Relaxed structures from a DFT study of an adlayer of NO on Si-terminated TiSi(210) (axes b < c < a)

They can include metastable forms and reference structures, such as a clean host or a free molecule. Learned potentials proposed many of the starting structures, and made any amorphous part.

A slab (NOSi32Ti32), relaxed in rev-vdW-DF2 with the first 36 atoms held:
66
Lattice="10.9641 0 0 -4.5495 8.8918 0 0 0 25" pbc="T T F"
Si -0.157 1.901 6
Si 4.657 3.206 6
Si -2.432 6.347 6
Si 2.382 7.652 6
Ti 2.087 3.151 6.142
Ti 6.984 4.295 6.142
Ti -0.188 7.597 6.142
Ti 4.709 8.741 6.142
Ti 1.447 0.019 6.636
Ti 6.344 1.162 6.636
Ti -0.828 4.465 6.636
Ti 4.069 5.608 6.636
Si 3.774 1.107 6.778
Si 8.588 2.413 6.778
Si 1.499 5.553 6.778
Si 6.313 6.859 6.778
Si 8.401 0.67 8.426
Si 2.251 1.975 8.426
Si 6.126 5.116 8.426
Si -0.024 6.421 8.426
Ti -0.319 1.92 8.568
Ti 4.578 3.064 8.568
Ti -2.594 6.366 8.568
Ti 2.303 7.51 8.568
Ti 7.73 3.234 9.062
Ti 1.663 4.377 9.062
Ti 5.455 7.68 9.062
Ti -0.612 8.823 9.062
Si 6.182 1.181 9.204
Si -0.907 4.322 9.204
Si 3.907 5.627 9.204
Si -3.182 8.768 9.204
Si -0.155 0.744 10.852
Si 3.72 3.885 10.852
Si -2.43 5.19 10.852
Si 1.445 8.331 10.852
Ti 8.23 0.7 11.028
Ti 2.167 1.829 11.038
Ti 5.958 5.138 11.039
Ti -0.093 6.266 11.022
Ti 5.312 2.008 11.507
Ti -0.744 3.146 11.507
Ti 3.047 6.439 11.512
Ti -3.025 7.594 11.497
Si 7.619 3.132 11.626
Si 5.347 7.578 11.621
Si -0.754 8.802 11.605
Si 1.518 4.355 11.659
Ti -0.198 0.636 13.346
Ti 3.603 3.857 13.35
Ti -2.5 5.052 13.352
Si -1.042 7.174 13.395
Ti 1.296 8.291 13.435
Si 1.298 2.725 13.536
Si 6.178 3.894 13.53
Si 3.937 8.359 13.466
Ti 2.941 0.828 13.756
Ti 7.869 1.883 13.762
Ti 5.661 6.349 13.765
Ti 0.667 5.313 13.937
Si 5.245 1.808 14.194
Si -0.954 3.159 14.197
Si -3.201 7.644 14.195
Si 3.178 6.186 14.257
N 1.658 6.922 14.904
O 0.879 6.02 15.67

A slab (NOSi32Ti32), relaxed in rev-vdW-DF2 with the first 36 atoms held:
66
Lattice="10.9641 0 0 -4.5495 8.8918 0 0 0 25" pbc="T T F"
Si -0.157 1.901 6
Si 4.657 3.206 6
Si -2.432 6.347 6
Si 2.382 7.652 6
Ti 2.087 3.151 6.142
Ti 6.984 4.295 6.142
Ti -0.188 7.597 6.142
Ti 4.709 8.741 6.142
Ti 1.447 0.019 6.636
Ti 6.344 1.162 6.636
Ti -0.828 4.465 6.636
Ti 4.069 5.608 6.636
Si 3.774 1.107 6.778
Si 8.588 2.413 6.778
Si 1.499 5.553 6.778
Si 6.313 6.859 6.778
Si 8.401 0.67 8.426
Si 2.251 1.975 8.426
Si 6.126 5.116 8.426
Si -0.024 6.421 8.426
Ti -0.319 1.92 8.568
Ti 4.578 3.064 8.568
Ti -2.594 6.366 8.568
Ti 2.303 7.51 8.568
Ti 7.73 3.234 9.062
Ti 1.663 4.377 9.062
Ti 5.455 7.68 9.062
Ti -0.612 8.823 9.062
Si 6.182 1.181 9.204
Si -0.907 4.322 9.204
Si 3.907 5.627 9.204
Si -3.182 8.768 9.204
Si -0.155 0.744 10.852
Si 3.72 3.885 10.852
Si -2.43 5.19 10.852
Si 1.445 8.331 10.852
Ti 8.234 0.683 11.043
Ti 2.175 1.821 11.027
Ti 5.951 5.135 11.028
Ti -0.096 6.271 11.04
Ti 5.322 2.004 11.493
Ti -0.739 3.143 11.509
Ti 3.05 6.447 11.505
Ti -3.018 7.59 11.503
Si 7.642 3.121 11.606
Si 1.526 4.347 11.622
Si -0.758 8.801 11.614
Si 5.36 7.57 11.656
Ti -2.441 5.071 13.346
Ti -0.197 0.632 13.356
Si 6.236 3.884 13.411
Ti 3.632 4.009 13.433
Ti 1.305 8.444 13.362
Si 1.322 2.735 13.514
Si -0.96 7.2 13.519
Si 3.91 8.392 13.475
Ti 0.571 5.242 13.734
Ti 2.953 0.836 13.762
Ti 7.864 1.906 13.774
Ti 5.592 6.316 13.95
Si 5.237 1.883 14.195
Si -0.935 3.152 14.194
Si 2.723 6.434 14.225
Si -3.179 7.644 14.183
N 3.97 5.356 14.929
O 5.057 5.825 15.69

A slab (NOSi32Ti32), relaxed in rev-vdW-DF2 with the first 36 atoms held:
66
Lattice="10.9641 0 0 -4.5495 8.8918 0 0 0 25" pbc="T T F"
Si -0.157 1.901 6
Si 4.657 3.206 6
Si -2.432 6.347 6
Si 2.382 7.652 6
Ti 2.087 3.151 6.142
Ti 6.984 4.295 6.142
Ti -0.188 7.597 6.142
Ti 4.709 8.741 6.142
Ti 1.447 0.019 6.636
Ti 6.344 1.162 6.636
Ti -0.828 4.465 6.636
Ti 4.069 5.608 6.636
Si 3.774 1.107 6.778
Si 8.588 2.413 6.778
Si 1.499 5.553 6.778
Si 6.313 6.859 6.778
Si 8.401 0.67 8.426
Si 2.251 1.975 8.426
Si 6.126 5.116 8.426
Si -0.024 6.421 8.426
Ti -0.319 1.92 8.568
Ti 4.578 3.064 8.568
Ti -2.594 6.366 8.568
Ti 2.303 7.51 8.568
Ti 7.73 3.234 9.062
Ti 1.663 4.377 9.062
Ti 5.455 7.68 9.062
Ti -0.612 8.823 9.062
Si 6.182 1.181 9.204
Si -0.907 4.322 9.204
Si 3.907 5.627 9.204
Si -3.182 8.768 9.204
Si -0.155 0.744 10.852
Si 3.72 3.885 10.852
Si -2.43 5.19 10.852
Si 1.445 8.331 10.852
Ti 8.23 0.7 11.036
Ti 2.192 1.816 11.034
Ti 5.951 5.152 11.029
Ti -0.106 6.27 11.029
Ti 5.323 1.98 11.514
Ti -0.754 3.149 11.502
Ti 3.038 6.451 11.5
Ti -3.031 7.584 11.507
Si 7.617 3.134 11.621
Si 1.515 4.362 11.609
Si 5.34 7.579 11.624
Si -0.76 8.781 11.637
Ti -2.488 5.088 13.347
Ti 1.323 8.316 13.331
Ti -0.22 0.606 13.351
Si 1.214 2.709 13.393
Si 6.199 3.903 13.445
Si -0.977 7.166 13.525
Si 3.906 8.365 13.509
Ti 3.547 3.877 13.56
Ti 2.938 0.862 13.818
Ti 7.914 1.911 13.78
Ti 0.664 5.27 13.766
Ti 5.597 6.345 13.77
Si -0.939 3.21 14.197
Si 2.944 6.328 14.178
Si -3.218 7.625 14.205
Si 5.445 1.712 14.278
N 3.834 2.238 14.926
O 3.608 3.493 15.46

A slab (N2O2Si32Ti32), relaxed in rev-vdW-DF2 with the first 36 atoms held:
68
Lattice="10.9641 0 0 -4.5495 8.8918 0 0 0 25" pbc="T T F"
Si -0.157 1.901 6
Si 4.657 3.206 6
Si -2.432 6.347 6
Si 2.382 7.652 6
Ti 2.087 3.151 6.142
Ti 6.984 4.295 6.142
Ti -0.188 7.597 6.142
Ti 4.709 8.741 6.142
Ti 1.447 0.019 6.636
Ti 6.344 1.162 6.636
Ti -0.828 4.465 6.636
Ti 4.069 5.608 6.636
Si 3.774 1.107 6.778
Si 8.588 2.413 6.778
Si 1.499 5.553 6.778
Si 6.313 6.859 6.778
Si 8.401 0.67 8.426
Si 2.251 1.975 8.426
Si 6.126 5.116 8.426
Si -0.024 6.421 8.426
Ti -0.319 1.92 8.568
Ti 4.578 3.064 8.568
Ti -2.594 6.366 8.568
Ti 2.303 7.51 8.568
Ti 7.73 3.234 9.062
Ti 1.663 4.377 9.062
Ti 5.455 7.68 9.062
Ti -0.612 8.823 9.062
Si 6.182 1.181 9.204
Si -0.907 4.322 9.204
Si 3.907 5.627 9.204
Si -3.182 8.768 9.204
Si -0.155 0.744 10.852
Si 3.72 3.885 10.852
Si -2.43 5.19 10.852
Si 1.445 8.331 10.852
Ti 8.236 0.689 11.029
Ti 2.174 1.83 11.021
Ti 5.961 5.135 11.029
Ti -0.101 6.276 11.021
Ti 5.316 2.005 11.502
Ti -0.744 3.153 11.495
Ti 3.041 6.451 11.502
Ti -3.018 7.599 11.495
Si 7.625 3.121 11.616
Si 1.519 4.372 11.637
Si 5.35 7.567 11.616
Si -0.756 8.818 11.637
Ti -0.206 0.605 13.348
Ti -2.481 5.051 13.348
Si 1.233 2.725 13.397
Ti 3.591 3.787 13.421
Si -1.042 7.171 13.398
Ti 1.316 8.233 13.421
Si 6.218 3.893 13.467
Si 3.943 8.339 13.467
Ti 7.938 1.885 13.757
Ti 5.663 6.33 13.757
Ti 2.947 0.848 13.942
Ti 0.672 5.294 13.942
Si -0.938 3.162 14.207
Si -3.213 7.608 14.208
Si 5.464 1.713 14.262
Si 3.19 6.159 14.263
N 3.941 2.451 14.91
N 1.667 6.897 14.91
O 3.166 1.549 15.671
O 0.892 5.994 15.671

A slab (N2O2Si32Ti32), relaxed in rev-vdW-DF2 with the first 36 atoms held:
68
Lattice="10.9641 0 0 -4.5495 8.8918 0 0 0 25" pbc="T T F"
Si -0.157 1.901 6
Si 4.657 3.206 6
Si -2.432 6.347 6
Si 2.382 7.652 6
Ti 2.087 3.151 6.142
Ti 6.984 4.295 6.142
Ti -0.188 7.597 6.142
Ti 4.709 8.741 6.142
Ti 1.447 0.019 6.636
Ti 6.344 1.162 6.636
Ti -0.828 4.465 6.636
Ti 4.069 5.608 6.636
Si 3.774 1.107 6.778
Si 8.588 2.413 6.778
Si 1.499 5.553 6.778
Si 6.313 6.859 6.778
Si 8.401 0.67 8.426
Si 2.251 1.975 8.426
Si 6.126 5.116 8.426
Si -0.024 6.421 8.426
Ti -0.319 1.92 8.568
Ti 4.578 3.064 8.568
Ti -2.594 6.366 8.568
Ti 2.303 7.51 8.568
Ti 7.73 3.234 9.062
Ti 1.663 4.377 9.062
Ti 5.455 7.68 9.062
Ti -0.612 8.823 9.062
Si 6.182 1.181 9.204
Si -0.907 4.322 9.204
Si 3.907 5.627 9.204
Si -3.182 8.768 9.204
Si -0.155 0.744 10.852
Si 3.72 3.885 10.852
Si -2.43 5.19 10.852
Si 1.445 8.331 10.852
Ti 8.24 0.696 11.022
Ti 2.18 1.823 11.009
Ti 5.959 5.134 11.025
Ti -0.113 6.287 11.035
Ti 5.327 1.997 11.508
Ti -0.751 3.152 11.495
Ti 3.044 6.455 11.496
Ti -3.011 7.58 11.502
Si 1.515 4.373 11.597
Si 5.357 7.57 11.602
Si 7.632 3.122 11.656
Si -0.763 8.811 11.659
Si 1.249 2.764 13.341
Ti -2.512 5.125 13.346
Ti 1.308 8.309 13.345
Ti -0.276 0.622 13.435
Ti 3.576 3.857 13.438
Si 3.873 8.287 13.4
Si 6.208 3.907 13.477
Si -0.986 7.187 13.536
Ti 5.604 6.335 13.746
Ti 0.711 5.334 13.755
Ti 2.925 0.884 13.935
Ti 7.984 1.888 13.942
Si 2.997 6.258 14.205
Si -3.235 7.625 14.214
Si 5.429 1.753 14.259
Si -0.866 3.43 14.271
N 9.838 1.761 14.91
N 3.907 2.481 14.906
O 3.113 1.593 15.668
O 8.659 1.639 15.684

A slab (N2O2Si32Ti32), relaxed in rev-vdW-DF2 with the first 36 atoms held:
68
Lattice="10.9641 0 0 -4.5495 8.8918 0 0 0 25" pbc="T T F"
Si -0.157 1.901 6
Si 4.657 3.206 6
Si -2.432 6.347 6
Si 2.382 7.652 6
Ti 2.087 3.151 6.142
Ti 6.984 4.295 6.142
Ti -0.188 7.597 6.142
Ti 4.709 8.741 6.142
Ti 1.447 0.019 6.636
Ti 6.344 1.162 6.636
Ti -0.828 4.465 6.636
Ti 4.069 5.608 6.636
Si 3.774 1.107 6.778
Si 8.588 2.413 6.778
Si 1.499 5.553 6.778
Si 6.313 6.859 6.778
Si 8.401 0.67 8.426
Si 2.251 1.975 8.426
Si 6.126 5.116 8.426
Si -0.024 6.421 8.426
Ti -0.319 1.92 8.568
Ti 4.578 3.064 8.568
Ti -2.594 6.366 8.568
Ti 2.303 7.51 8.568
Ti 7.73 3.234 9.062
Ti 1.663 4.377 9.062
Ti 5.455 7.68 9.062
Ti -0.612 8.823 9.062
Si 6.182 1.181 9.204
Si -0.907 4.322 9.204
Si 3.907 5.627 9.204
Si -3.182 8.768 9.204
Si -0.155 0.744 10.852
Si 3.72 3.885 10.852
Si -2.43 5.19 10.852
Si 1.445 8.331 10.852
Ti 8.234 0.697 11.025
Ti 2.187 1.827 11.032
Ti 5.956 5.144 11.031
Ti -0.099 6.268 11.013
Ti 5.318 1.992 11.505
Ti -0.748 3.152 11.499
Ti 3.039 6.452 11.495
Ti -3.028 7.593 11.496
Si 7.618 3.126 11.617
Si 1.513 4.377 11.642
Si 5.347 7.569 11.617
Si -0.755 8.796 11.615
Ti -0.195 0.61 13.348
Ti -2.501 5.063 13.347
Si 1.216 2.715 13.4
Si -1.041 7.168 13.391
Ti 1.317 8.231 13.404
Ti 3.57 3.817 13.538
Si 6.203 3.885 13.45
Si 3.946 8.375 13.453
Ti 2.945 0.851 13.809
Ti 7.926 1.902 13.771
Ti 5.678 6.351 13.769
Ti 0.655 5.305 13.94
Si -0.949 3.187 14.211
Si 3.171 6.247 14.222
Si -3.197 7.637 14.217
Si 5.463 1.677 14.282
N 3.851 2.203 14.923
N 1.642 6.927 14.914
O 3.62 3.453 15.455
O 0.901 5.998 15.672

A slab (N2O2Si32Ti32), relaxed in rev-vdW-DF2 with the first 36 atoms held:
68
Lattice="10.9641 0 0 -4.5495 8.8918 0 0 0 25" pbc="T T F"
Si -0.157 1.901 6
Si 4.657 3.206 6
Si -2.432 6.347 6
Si 2.382 7.652 6
Ti 2.087 3.151 6.142
Ti 6.984 4.295 6.142
Ti -0.188 7.597 6.142
Ti 4.709 8.741 6.142
Ti 1.447 0.019 6.636
Ti 6.344 1.162 6.636
Ti -0.828 4.465 6.636
Ti 4.069 5.608 6.636
Si 3.774 1.107 6.778
Si 8.588 2.413 6.778
Si 1.499 5.553 6.778
Si 6.313 6.859 6.778
Si 8.401 0.67 8.426
Si 2.251 1.975 8.426
Si 6.126 5.116 8.426
Si -0.024 6.421 8.426
Ti -0.319 1.92 8.568
Ti 4.578 3.064 8.568
Ti -2.594 6.366 8.568
Ti 2.303 7.51 8.568
Ti 7.73 3.234 9.062
Ti 1.663 4.377 9.062
Ti 5.455 7.68 9.062
Ti -0.612 8.823 9.062
Si 6.182 1.181 9.204
Si -0.907 4.322 9.204
Si 3.907 5.627 9.204
Si -3.182 8.768 9.204
Si -0.155 0.744 10.852
Si 3.72 3.885 10.852
Si -2.43 5.19 10.852
Si 1.445 8.331 10.852
Ti 8.238 0.686 11.023
Ti 2.176 1.82 11.02
Ti 5.957 5.121 11.025
Ti -0.099 6.278 11.039
Ti 5.33 2.006 11.491
Ti -0.74 3.15 11.511
Ti 3.052 6.444 11.495
Ti -3.011 7.582 11.498
Si 7.653 3.111 11.635
Si 1.521 4.355 11.609
Si 5.375 7.559 11.629
Si -0.761 8.806 11.612
Ti -2.482 5.114 13.349
Ti -0.261 0.648 13.433
Si 6.232 3.871 13.414
Ti 3.644 4.018 13.436
Si 3.873 8.331 13.354
Ti 1.279 8.446 13.364
Si 1.341 2.766 13.455
Si -0.973 7.212 13.526
Ti 0.617 5.293 13.717
Ti 2.935 0.848 13.753
Ti 7.913 1.892 13.945
Ti 5.602 6.324 13.938
Si 5.206 1.882 14.205
Si 2.739 6.455 14.243
Si -3.188 7.665 14.189
Si -0.889 3.379 14.263
N 9.802 1.722 14.915
N 3.989 5.373 14.926
O 8.611 1.624 15.672
O 5.087 5.83 15.679

A slab (N4O4Si32Ti32), relaxed in rev-vdW-DF2 with the first 36 atoms held:
72
Lattice="10.9641 0 0 -4.5495 8.8918 0 0 0 25" pbc="T T F"
Si -0.157 1.901 6
Si 4.657 3.206 6
Si -2.432 6.347 6
Si 2.382 7.652 6
Ti 2.087 3.151 6.142
Ti 6.984 4.295 6.142
Ti -0.188 7.597 6.142
Ti 4.709 8.741 6.142
Ti 1.447 0.019 6.636
Ti 6.344 1.162 6.636
Ti -0.828 4.465 6.636
Ti 4.069 5.608 6.636
Si 3.774 1.107 6.778
Si 8.588 2.413 6.778
Si 1.499 5.553 6.778
Si 6.313 6.859 6.778
Si 8.401 0.67 8.426
Si 2.251 1.975 8.426
Si 6.126 5.116 8.426
Si -0.024 6.421 8.426
Ti -0.319 1.92 8.568
Ti 4.578 3.064 8.568
Ti -2.594 6.366 8.568
Ti 2.303 7.51 8.568
Ti 7.73 3.234 9.062
Ti 1.663 4.377 9.062
Ti 5.455 7.68 9.062
Ti -0.612 8.823 9.062
Si 6.182 1.181 9.204
Si -0.907 4.322 9.204
Si 3.907 5.627 9.204
Si -3.182 8.768 9.204
Si -0.155 0.744 10.852
Si 3.72 3.885 10.852
Si -2.43 5.19 10.852
Si 1.445 8.331 10.852
Ti 8.247 0.673 11.005
Ti 2.165 1.846 11.008
Ti 5.972 5.119 11.005
Ti -0.11 6.292 11.008
Ti 5.33 2.017 11.486
Ti -0.725 3.141 11.483
Ti 3.055 6.463 11.486
Ti -3 7.587 11.483
Si 7.661 3.098 11.63
Si 1.514 4.4 11.63
Si 5.386 7.544 11.63
Si -0.761 8.845 11.63
Ti -0.286 0.668 13.42
Si 1.253 2.778 13.362
Ti 3.582 3.826 13.424
Si 6.194 3.838 13.359
Ti -2.562 5.115 13.421
Si -1.022 7.223 13.362
Ti 1.307 8.272 13.424
Si 3.919 8.283 13.36
Ti 3 0.935 13.935
Ti 7.995 1.884 13.933
Ti 0.725 5.381 13.935
Ti 5.72 6.33 13.933
Si 5.474 1.748 14.303
Si -0.865 3.419 14.303
Si 3.199 6.194 14.303
Si -3.139 7.864 14.303
N 9.829 1.747 14.93
N 3.956 2.505 14.929
N 7.554 6.192 14.93
N 1.682 6.95 14.929
O 3.155 1.619 15.682
O 8.64 1.612 15.68
O 0.881 6.064 15.682
O 6.366 6.058 15.68

A slab (N4O4Si32Ti32), relaxed in rev-vdW-DF2 with the first 36 atoms held:
72
Lattice="10.9641 0 0 -4.5495 8.8918 0 0 0 25" pbc="T T F"
Si -0.157 1.901 6
Si 4.657 3.206 6
Si -2.432 6.347 6
Si 2.382 7.652 6
Ti 2.087 3.151 6.142
Ti 6.984 4.295 6.142
Ti -0.188 7.597 6.142
Ti 4.709 8.741 6.142
Ti 1.447 0.019 6.636
Ti 6.344 1.162 6.636
Ti -0.828 4.465 6.636
Ti 4.069 5.608 6.636
Si 3.774 1.107 6.778
Si 8.588 2.413 6.778
Si 1.499 5.553 6.778
Si 6.313 6.859 6.778
Si 8.401 0.67 8.426
Si 2.251 1.975 8.426
Si 6.126 5.116 8.426
Si -0.024 6.421 8.426
Ti -0.319 1.92 8.568
Ti 4.578 3.064 8.568
Ti -2.594 6.366 8.568
Ti 2.303 7.51 8.568
Ti 7.73 3.234 9.062
Ti 1.663 4.377 9.062
Ti 5.455 7.68 9.062
Ti -0.612 8.823 9.062
Si 6.182 1.181 9.204
Si -0.907 4.322 9.204
Si 3.907 5.627 9.204
Si -3.182 8.768 9.204
Si -0.155 0.744 10.852
Si 3.72 3.885 10.852
Si -2.43 5.19 10.852
Si 1.445 8.331 10.852
Ti 8.251 0.687 11.017
Ti 2.167 1.841 11.013
Ti 5.966 5.132 10.999
Ti -0.105 6.284 10.998
Ti 5.318 2.009 11.489
Ti -0.736 3.15 11.484
Ti 3.053 6.458 11.485
Ti -3.008 7.587 11.484
Si 7.64 3.11 11.602
Si 1.512 4.393 11.639
Si 5.381 7.542 11.636
Si -0.764 8.835 11.626
Si 6.182 3.838 13.342
Si -0.996 7.193 13.335
Si 1.233 2.771 13.365
Ti 3.578 3.809 13.423
Ti -2.569 5.11 13.406
Ti 1.314 8.27 13.421
Si 3.895 8.289 13.368
Ti -0.271 0.639 13.526
Ti 7.987 1.895 13.806
Ti 3.028 0.924 13.929
Ti 5.72 6.311 13.931
Ti 0.722 5.359 13.958
Si 5.499 1.736 14.312
Si -0.908 3.436 14.328
Si 3.203 6.175 14.294
Si -3.068 7.804 14.285
N 3.968 2.491 14.927
N 7.558 6.156 14.935
N 1.692 6.935 14.927
N 9.56 1.798 14.957
O 10.479 0.902 15.441
O 3.178 1.593 15.681
O 0.896 6.057 15.695
O 6.366 6.059 15.682

A slab (N4O4Si32Ti32), relaxed in rev-vdW-DF2 with the first 36 atoms held:
72
Lattice="10.9641 0 0 -4.5495 8.8918 0 0 0 25" pbc="T T F"
Si -0.157 1.901 6
Si 4.657 3.206 6
Si -2.432 6.347 6
Si 2.382 7.652 6
Ti 2.087 3.151 6.142
Ti 6.984 4.295 6.142
Ti -0.188 7.597 6.142
Ti 4.709 8.741 6.142
Ti 1.447 0.019 6.636
Ti 6.344 1.162 6.636
Ti -0.828 4.465 6.636
Ti 4.069 5.608 6.636
Si 3.774 1.107 6.778
Si 8.588 2.413 6.778
Si 1.499 5.553 6.778
Si 6.313 6.859 6.778
Si 8.401 0.67 8.426
Si 2.251 1.975 8.426
Si 6.126 5.116 8.426
Si -0.024 6.421 8.426
Ti -0.319 1.92 8.568
Ti 4.578 3.064 8.568
Ti -2.594 6.366 8.568
Ti 2.303 7.51 8.568
Ti 7.73 3.234 9.062
Ti 1.663 4.377 9.062
Ti 5.455 7.68 9.062
Ti -0.612 8.823 9.062
Si 6.182 1.181 9.204
Si -0.907 4.322 9.204
Si 3.907 5.627 9.204
Si -3.182 8.768 9.204
Si -0.155 0.744 10.852
Si 3.72 3.885 10.852
Si -2.43 5.19 10.852
Si 1.445 8.331 10.852
Ti 8.24 0.689 11.002
Ti 2.184 1.829 11.013
Ti 5.966 5.135 11.002
Ti -0.09 6.275 11.013
Ti 5.328 1.999 11.488
Ti -0.742 3.138 11.483
Ti 3.052 6.445 11.488
Ti -3.017 7.584 11.483
Si 7.645 3.107 11.633
Si 1.508 4.369 11.607
Si 5.37 7.553 11.633
Si -0.767 8.815 11.607
Si 6.168 3.871 13.339
Si 3.893 8.317 13.341
Ti -0.298 0.678 13.415
Si 1.239 2.746 13.358
Ti -2.573 5.125 13.416
Si -1.036 7.192 13.358
Ti 3.563 3.852 13.516
Ti 1.289 8.298 13.513
Ti 2.989 0.93 13.801
Ti 0.716 5.377 13.802
Ti 7.986 1.926 13.946
Ti 5.71 6.372 13.946
Si 5.449 1.804 14.293
Si -0.873 3.459 14.3
Si 3.172 6.25 14.289
Si -3.148 7.904 14.299
N 9.823 1.784 14.924
N 7.547 6.228 14.924
N 3.82 2.283 14.951
N 1.541 6.731 14.951
O 3.592 3.541 15.451
O 1.316 7.987 15.451
O 8.638 1.662 15.688
O 6.363 6.105 15.689

A slab (N5O5Si32Ti32), relaxed in rev-vdW-DF2 with the first 36 atoms held:
74
Lattice="10.9641 0 0 -4.5495 8.8918 0 0 0 25" pbc="T T F"
Si -0.157 1.901 6
Si 4.657 3.206 6
Si -2.432 6.347 6
Si 2.382 7.652 6
Ti 2.087 3.151 6.142
Ti 6.984 4.295 6.142
Ti -0.188 7.597 6.142
Ti 4.709 8.741 6.142
Ti 1.447 0.019 6.636
Ti 6.344 1.162 6.636
Ti -0.828 4.465 6.636
Ti 4.069 5.608 6.636
Si 3.774 1.107 6.778
Si 8.588 2.413 6.778
Si 1.499 5.553 6.778
Si 6.313 6.859 6.778
Si 8.401 0.67 8.426
Si 2.251 1.975 8.426
Si 6.126 5.116 8.426
Si -0.024 6.421 8.426
Ti -0.319 1.92 8.568
Ti 4.578 3.064 8.568
Ti -2.594 6.366 8.568
Ti 2.303 7.51 8.568
Ti 7.73 3.234 9.062
Ti 1.663 4.377 9.062
Ti 5.455 7.68 9.062
Ti -0.612 8.823 9.062
Si 6.182 1.181 9.204
Si -0.907 4.322 9.204
Si 3.907 5.627 9.204
Si -3.182 8.768 9.204
Si -0.155 0.744 10.852
Si 3.72 3.885 10.852
Si -2.43 5.19 10.852
Si 1.445 8.331 10.852
Ti 8.247 0.672 10.984
Ti 2.155 1.849 11.021
Ti 5.976 5.118 10.995
Ti -0.123 6.305 11.006
Ti 5.352 2.009 11.48
Ti -0.716 3.154 11.484
Ti 3.059 6.465 11.487
Ti -3.013 7.572 11.485
Si 7.689 3.08 11.597
Si 1.512 4.437 11.619
Si 5.378 7.535 11.605
Si -0.774 8.874 11.677
Si 1.272 2.832 13.325
Si 6.226 3.797 13.287
Si -0.95 7.182 13.347
Si 3.947 8.329 13.326
Ti -2.512 5.025 13.397
Ti 1.327 8.293 13.414
Ti -0.184 0.647 13.533
Ti 3.607 3.924 13.511
Ti 8.035 1.913 13.921
Ti 5.684 6.255 13.875
Ti 0.751 5.399 13.952
Ti 2.947 0.98 14.134
Si -3.094 7.528 14.144
Si 5.548 1.734 14.297
Si -0.81 3.427 14.32
Si 3.189 6.329 14.285
N 1.2 0.156 14.924
N 9.816 1.783 14.932
N 4.001 2.405 14.907
N 7.496 5.981 14.919
N 1.669 7.007 14.957
O 3.797 3.638 15.446
O 6.284 5.945 15.636
O 8.651 1.614 15.689
O 0.907 6.085 15.701
O 2.058 0.821 15.794

A slab (N5O5Si32Ti32), relaxed in rev-vdW-DF2 with the first 36 atoms held:
74
Lattice="10.9641 0 0 -4.5495 8.8918 0 0 0 25" pbc="T T F"
Si -0.157 1.901 6
Si 4.657 3.206 6
Si -2.432 6.347 6
Si 2.382 7.652 6
Ti 2.087 3.151 6.142
Ti 6.984 4.295 6.142
Ti -0.188 7.597 6.142
Ti 4.709 8.741 6.142
Ti 1.447 0.019 6.636
Ti 6.344 1.162 6.636
Ti -0.828 4.465 6.636
Ti 4.069 5.608 6.636
Si 3.774 1.107 6.778
Si 8.588 2.413 6.778
Si 1.499 5.553 6.778
Si 6.313 6.859 6.778
Si 8.401 0.67 8.426
Si 2.251 1.975 8.426
Si 6.126 5.116 8.426
Si -0.024 6.421 8.426
Ti -0.319 1.92 8.568
Ti 4.578 3.064 8.568
Ti -2.594 6.366 8.568
Ti 2.303 7.51 8.568
Ti 7.73 3.234 9.062
Ti 1.663 4.377 9.062
Ti 5.455 7.68 9.062
Ti -0.612 8.823 9.062
Si 6.182 1.181 9.204
Si -0.907 4.322 9.204
Si 3.907 5.627 9.204
Si -3.182 8.768 9.204
Si -0.155 0.744 10.852
Si 3.72 3.885 10.852
Si -2.43 5.19 10.852
Si 1.445 8.331 10.852
Ti 8.238 0.67 11.026
Ti 2.16 1.853 11.006
Ti 5.961 5.117 10.989
Ti -0.122 6.294 11.002
Ti 5.325 2.008 11.486
Ti -0.73 3.152 11.501
Ti 3.078 6.458 11.474
Ti -2.992 7.599 11.486
Si 7.666 3.083 11.613
Si 1.513 4.431 11.616
Si 5.419 7.519 11.596
Si -0.773 8.862 11.605
Si 1.311 2.772 13.317
Si 6.238 3.925 13.314
Si -0.92 7.286 13.345
Si 3.949 8.237 13.291
Ti 3.566 3.951 13.44
Ti -0.199 0.577 13.481
Ti 1.39 8.409 13.512
Ti -2.418 5.102 13.557
Ti 2.975 0.949 13.927
Ti 7.956 1.797 13.906
Ti 0.744 5.396 13.926
Ti 5.691 6.34 13.915
Si 5.286 1.959 14.124
Si -0.785 3.149 14.188
Si 3.054 6.297 14.234
Si -3.025 7.785 14.275
N 9.618 1.642 14.93
N 3.839 2.596 14.939
N -0.975 4.712 14.932
N 7.501 6.183 14.929
N 6.553 0.989 14.985
O 10.444 0.662 15.424
O 1.527 8.695 15.47
O 3.128 1.629 15.682
O 0 5.381 15.674
O 6.326 6.07 15.68
